Relaxed structures from a DFT study of SiF2 adsorbed on Si/Ti-terminated Ti5Si3(0001)

They can include metastable forms and reference structures, such as a clean host or a free molecule. Learned potentials proposed many of the starting structures, and made any amorphous part.

A slab (F2Si37Ti54, net moment 2.2 μB), relaxed in rev-vdW-DF2 with the first 48 atoms held:
93
Lattice="12.894 0 0 -6.447 11.1665 0 0 0 25" pbc="T T F"
Si 6.447 0.807 6
Si 2.525 1.458 6
Si 10.369 1.458 6
Ti 0 1.858 6
Ti 4.838 2.793 6
Ti 8.056 2.793 6
Si 0 4.529 6
Si 3.922 5.18 6
Si 8.972 5.18 6
Ti 6.447 5.58 6
Ti -1.609 6.515 6
Ti 1.609 6.515 6
Si 6.447 8.251 6
Si -2.525 8.902 6
Si 2.525 8.902 6
Ti 0 9.303 6
Ti -4.838 10.237 6
Ti 4.838 10.237 6
Ti 4.298 0 7.276
Ti 8.596 0 7.276
Ti -2.149 3.722 7.276
Ti 2.149 3.722 7.276
Ti -4.298 7.444 7.276
Ti 4.298 7.444 7.276
Ti 1.609 0.929 8.552
Ti 11.285 0.929 8.552
Ti 6.447 1.864 8.552
Si 3.922 2.264 8.552
Si 8.972 2.264 8.552
Si 0 2.915 8.552
Ti 4.838 4.651 8.552
Ti 8.056 4.651 8.552
Ti 0 5.586 8.552
Si -2.525 5.987 8.552
Si 2.525 5.987 8.552
Si 6.447 6.637 8.552
Ti -1.609 8.373 8.552
Ti 1.609 8.373 8.552
Ti 6.447 9.308 8.552
Si -3.922 9.709 8.552
Si 3.922 9.709 8.552
Si 0 10.36 8.552
Ti 4.298 0 9.829
Ti 8.596 0 9.829
Ti -2.149 3.722 9.829
Ti 2.149 3.722 9.829
Ti -4.298 7.444 9.829
Ti 4.298 7.444 9.829
Ti -1.57 6.538 11.036
Ti 1.579 6.529 11.039
Ti -0.003 9.269 11.039
Si 6.447 0.762 11.114
Si 2.554 1.475 11.091
Si 10.346 1.469 11.079
Ti 0.002 1.822 11.081
Ti 4.868 2.81 11.082
Ti 8.031 2.81 11.084
Si -0.001 4.495 11.135
Si 3.883 5.203 11.115
Si 9.019 5.207 11.125
Ti 6.449 5.55 11.086
Si 6.445 8.226 11.079
Si -2.556 8.919 11.136
Si 2.553 8.918 11.096
Ti -4.869 10.258 11.079
Ti 4.864 10.253 11.079
Ti 4.281 0 12.545
Ti 8.626 0.012 12.53
Ti 2.139 3.706 12.545
Ti 10.751 3.673 12.531
Ti 4.325 7.464 12.53
Ti 8.555 7.471 12.532
Ti 1.638 0.945 13.476
Ti 11.261 0.935 13.471
Ti 6.444 1.859 13.477
Ti 8.049 4.646 13.483
Ti 4.831 4.651 13.477
Si -2.551 5.971 13.523
Ti 1.58 8.356 13.497
Ti 6.441 9.284 13.472
Ti -0.018 5.598 13.598
Si 2.532 5.999 13.59
Ti -1.608 8.351 13.597
Si 0.014 10.358 13.592
Si 3.955 2.283 13.683
Si 8.931 2.281 13.698
Si -0.001 2.861 13.676
Si 6.44 6.592 13.7
Si -3.969 9.734 13.673
Si 3.954 9.727 13.681
Si 0.265 7.597 15.393
F -0.062 5.934 15.743
F -1.34 8.14 15.744

A slab (F2Si37Ti54, net moment 0.4 μB), relaxed in rev-vdW-DF2 with the first 48 atoms held:
93
Lattice="12.894 0 0 -6.447 11.1665 0 0 0 25" pbc="T T F"
Si 6.447 0.807 6
Si 2.525 1.458 6
Si 10.369 1.458 6
Ti 0 1.858 6
Ti 4.838 2.793 6
Ti 8.056 2.793 6
Si 0 4.529 6
Si 3.922 5.18 6
Si 8.972 5.18 6
Ti 6.447 5.58 6
Ti -1.609 6.515 6
Ti 1.609 6.515 6
Si 6.447 8.251 6
Si -2.525 8.902 6
Si 2.525 8.902 6
Ti 0 9.303 6
Ti -4.838 10.237 6
Ti 4.838 10.237 6
Ti 4.298 0 7.276
Ti 8.596 0 7.276
Ti -2.149 3.722 7.276
Ti 2.149 3.722 7.276
Ti -4.298 7.444 7.276
Ti 4.298 7.444 7.276
Ti 1.609 0.929 8.552
Ti 11.285 0.929 8.552
Ti 6.447 1.864 8.552
Si 3.922 2.264 8.552
Si 8.972 2.264 8.552
Si 0 2.915 8.552
Ti 4.838 4.651 8.552
Ti 8.056 4.651 8.552
Ti 0 5.586 8.552
Si -2.525 5.987 8.552
Si 2.525 5.987 8.552
Si 6.447 6.637 8.552
Ti -1.609 8.373 8.552
Ti 1.609 8.373 8.552
Ti 6.447 9.308 8.552
Si -3.922 9.709 8.552
Si 3.922 9.709 8.552
Si 0 10.36 8.552
Ti 4.298 0 9.829
Ti 8.596 0 9.829
Ti -2.149 3.722 9.829
Ti 2.149 3.722 9.829
Ti -4.298 7.444 9.829
Ti 4.298 7.444 9.829
Ti 4.867 2.808 11.039
Ti 8.017 2.816 11.036
Ti 6.449 5.547 11.039
Si 6.447 0.773 11.135
Si 2.563 1.48 11.114
Si 10.322 1.485 11.125
Ti -0.003 1.828 11.086
Si 0.001 4.504 11.078
Si 3.892 5.197 11.097
Si 9.001 5.196 11.135
Ti -1.58 6.536 11.081
Ti 1.581 6.532 11.077
Si 6.447 8.206 11.114
Si -2.556 8.92 11.091
Si 2.547 8.913 11.079
Ti -0.003 9.266 11.08
Ti -4.868 10.255 11.08
Ti 4.863 10.255 11.086
Ti 2.12 3.741 12.53
Ti -2.11 3.75 12.532
Ti -4.282 7.443 12.545
Ti 4.267 7.459 12.53
Ti 2.144 11.118 12.532
Ti -2.14 11.152 12.545
Ti 1.614 0.928 13.476
Ti 11.289 0.926 13.484
Si 8.997 2.249 13.524
Ti 4.863 4.636 13.498
Ti 0.005 5.563 13.471
Ti -1.638 8.39 13.476
Ti 1.632 8.38 13.471
Ti 6.45 9.303 13.476
Ti 6.464 1.877 13.598
Si 3.914 2.278 13.591
Ti 8.053 4.629 13.598
Si 6.431 6.637 13.592
Si 0.005 2.87 13.701
Si -2.479 6.013 13.676
Si 2.492 6.005 13.677
Si -3.955 9.727 13.68
Si 3.963 9.726 13.701
Si 0 10.306 13.676
Si 6.178 3.877 15.395
F 6.506 2.215 15.743
F 7.782 4.423 15.743

A slab (F2Si37Ti54, net moment 2.2 μB), relaxed in rev-vdW-DF2 with the first 48 atoms held:
93
Lattice="12.894 0 0 -6.447 11.1665 0 0 0 25" pbc="T T F"
Si 6.447 0.807 6
Si 2.525 1.458 6
Si 10.369 1.458 6
Ti 0 1.858 6
Ti 4.838 2.793 6
Ti 8.056 2.793 6
Si 0 4.529 6
Si 3.922 5.18 6
Si 8.972 5.18 6
Ti 6.447 5.58 6
Ti -1.609 6.515 6
Ti 1.609 6.515 6
Si 6.447 8.251 6
Si -2.525 8.902 6
Si 2.525 8.902 6
Ti 0 9.303 6
Ti -4.838 10.237 6
Ti 4.838 10.237 6
Ti 4.298 0 7.276
Ti 8.596 0 7.276
Ti -2.149 3.722 7.276
Ti 2.149 3.722 7.276
Ti -4.298 7.444 7.276
Ti 4.298 7.444 7.276
Ti 1.609 0.929 8.552
Ti 11.285 0.929 8.552
Ti 6.447 1.864 8.552
Si 3.922 2.264 8.552
Si 8.972 2.264 8.552
Si 0 2.915 8.552
Ti 4.838 4.651 8.552
Ti 8.056 4.651 8.552
Ti 0 5.586 8.552
Si -2.525 5.987 8.552
Si 2.525 5.987 8.552
Si 6.447 6.637 8.552
Ti -1.609 8.373 8.552
Ti 1.609 8.373 8.552
Ti 6.447 9.308 8.552
Si -3.922 9.709 8.552
Si 3.922 9.709 8.552
Si 0 10.36 8.552
Ti 4.298 0 9.829
Ti 8.596 0 9.829
Ti -2.149 3.722 9.829
Ti 2.149 3.722 9.829
Ti -4.298 7.444 9.829
Ti 4.298 7.444 9.829
Ti -1.569 6.539 11.037
Ti 1.579 6.53 11.039
Ti -0.003 9.269 11.039
Si 6.447 0.761 11.114
Si 2.554 1.475 11.091
Si 10.346 1.47 11.079
Ti 0.002 1.823 11.081
Ti 4.868 2.811 11.082
Ti 8.031 2.81 11.084
Si -0.001 4.496 11.135
Si 3.883 5.203 11.114
Si 9.019 5.207 11.125
Ti 6.449 5.55 11.086
Si 6.445 8.226 11.079
Si -2.556 8.919 11.136
Si 2.553 8.918 11.096
Ti -4.869 10.258 11.079
Ti 4.865 10.254 11.078
Ti 4.281 0.002 12.545
Ti 8.627 0.013 12.53
Ti 2.14 3.707 12.545
Ti 10.751 3.675 12.532
Ti 4.325 7.465 12.53
Ti 8.556 7.471 12.532
Ti 1.638 0.946 13.477
Ti 11.262 0.937 13.472
Ti 6.445 1.861 13.476
Ti 8.05 4.648 13.483
Ti 4.832 4.652 13.477
Si -2.551 5.973 13.526
Ti 1.583 8.359 13.498
Ti 6.441 9.286 13.472
Ti -0.018 5.601 13.597
Si 2.533 6.001 13.592
Ti -1.609 8.353 13.6
Si 0.015 10.359 13.591
Si 3.955 2.285 13.683
Si 8.931 2.282 13.698
Si 0 2.863 13.677
Si 6.441 6.594 13.7
Si -3.968 9.735 13.672
Si 3.956 9.729 13.68
Si 0.269 7.6 15.395
F -0.06 5.941 15.748
F -1.334 8.151 15.743

A slab (F2Si37Ti54, net moment 0.4 μB), relaxed in rev-vdW-DF2 with the first 48 atoms held:
93
Lattice="12.894 0 0 -6.447 11.1665 0 0 0 25" pbc="T T F"
Si 6.447 0.807 6
Si 2.525 1.458 6
Si 10.369 1.458 6
Ti 0 1.858 6
Ti 4.838 2.793 6
Ti 8.056 2.793 6
Si 0 4.529 6
Si 3.922 5.18 6
Si 8.972 5.18 6
Ti 6.447 5.58 6
Ti -1.609 6.515 6
Ti 1.609 6.515 6
Si 6.447 8.251 6
Si -2.525 8.902 6
Si 2.525 8.902 6
Ti 0 9.303 6
Ti -4.838 10.237 6
Ti 4.838 10.237 6
Ti 4.298 0 7.276
Ti 8.596 0 7.276
Ti -2.149 3.722 7.276
Ti 2.149 3.722 7.276
Ti -4.298 7.444 7.276
Ti 4.298 7.444 7.276
Ti 1.609 0.929 8.552
Ti 11.285 0.929 8.552
Ti 6.447 1.864 8.552
Si 3.922 2.264 8.552
Si 8.972 2.264 8.552
Si 0 2.915 8.552
Ti 4.838 4.651 8.552
Ti 8.056 4.651 8.552
Ti 0 5.586 8.552
Si -2.525 5.987 8.552
Si 2.525 5.987 8.552
Si 6.447 6.637 8.552
Ti -1.609 8.373 8.552
Ti 1.609 8.373 8.552
Ti 6.447 9.308 8.552
Si -3.922 9.709 8.552
Si 3.922 9.709 8.552
Si 0 10.36 8.552
Ti 4.298 0 9.829
Ti 8.596 0 9.829
Ti -2.149 3.722 9.829
Ti 2.149 3.722 9.829
Ti -4.298 7.444 9.829
Ti 4.298 7.444 9.829
Ti 4.868 2.808 11.039
Ti 8.017 2.815 11.036
Ti 6.449 5.548 11.04
Si 6.448 0.772 11.136
Si 2.564 1.481 11.114
Si 10.322 1.485 11.125
Ti -0.002 1.828 11.086
Si 0.002 4.504 11.078
Si 3.893 5.197 11.097
Si 9.002 5.196 11.135
Ti -1.579 6.536 11.08
Ti 1.581 6.532 11.077
Si 6.447 8.207 11.113
Si -2.556 8.92 11.091
Si 2.547 8.913 11.078
Ti -0.003 9.266 11.08
Ti -4.868 10.255 11.081
Ti 4.862 10.255 11.086
Ti 2.12 3.741 12.53
Ti -2.108 3.75 12.532
Ti -4.281 7.444 12.545
Ti 4.268 7.46 12.53
Ti 2.145 11.116 12.531
Ti -2.14 11.152 12.545
Ti 1.616 0.929 13.477
Ti 11.29 0.926 13.484
Si 8.998 2.249 13.521
Ti 4.865 4.636 13.496
Ti 0.005 5.563 13.471
Ti -1.638 8.389 13.476
Ti 1.633 8.38 13.471
Ti 6.451 9.303 13.476
Ti 6.466 1.876 13.599
Si 3.916 2.279 13.591
Ti 8.053 4.628 13.597
Si 6.432 6.636 13.593
Si 0.006 2.87 13.702
Si -2.479 6.013 13.675
Si 2.493 6.005 13.676
Si -3.955 9.728 13.681
Si 3.965 9.727 13.702
Si 0.001 10.306 13.675
Si 6.179 3.877 15.393
F 6.509 2.214 15.743
F 7.784 4.423 15.741
